Relaxed surfaces of BeZnTe2 (P-4m2)

Miller indices refer to the conventional cell with roughly a = 4.2 Å, c = 5.8 Å. A slab's termination, or an adsorbate's site, needn't be the most stable one. Unless it was free, the lattice is the bulk crystal's, which may come from another functional.

A (100) slab (4 Be, 8 Te and 4 Zn atoms), relaxed in r2SCAN+rVV10 with the first 8 atoms held:
16
Lattice="4.1326 0 0 0 5.8983 0 0 0 28.7241" pbc="T T F"
Be 0 0 11.263
Te 2.066 1.355 11.263
Zn 2.066 2.949 13.329
Te 0 4.543 13.329
Be 0 0 15.395
Te 2.066 1.355 15.395
Zn 2.066 2.949 17.461
Te 0 4.543 17.461
Te 2.066 1.399 6.923
Be 0 0.373 7.633
Zn 2.066 2.88 9.098
Te 0 4.502 9.239
Te 2.066 1.334 19.531
Be 0 5.872 19.569
Zn 2.066 3.355 21.089
Te 0 4.694 21.709

A (112) slab (7 Be, 14 Te and 7 Zn atoms), relaxed in r2SCAN+rVV10:
28
Lattice="5.8444 0 0 0 8.3034 0 0 0 26.8828" pbc="T T F"
Te 1.542 8.208 6.944
Te 1.306 4.289 7.147
Zn 2.572 2.129 7.687
Be 2.582 6.218 7.745
Zn 0.134 0.039 9.159
Te 4.461 6.191 9.22
Be 0.06 4.19 9.256
Te 4.476 2.189 9.4
Te 1.532 4.126 11.267
Te 1.507 0.142 11.428
Be 2.99 2.122 11.384
Zn 2.987 6.298 11.384
Be 0.058 0.076 13.441
Te 4.455 2.072 13.359
Zn 0.091 4.228 13.441
Te 4.455 6.384 13.523
Te 1.507 0.01 15.455
Zn 2.987 2.158 15.499
Be 2.99 6.334 15.498
Te 1.532 4.33 15.616
Te 4.476 6.267 17.483
Be 0.06 4.266 17.627
Zn 0.134 0.114 17.724
Te 4.461 2.265 17.663
Be 2.582 2.238 19.138
Zn 2.572 6.328 19.196
Te 1.306 4.167 19.736
Te 1.542 0.248 19.939
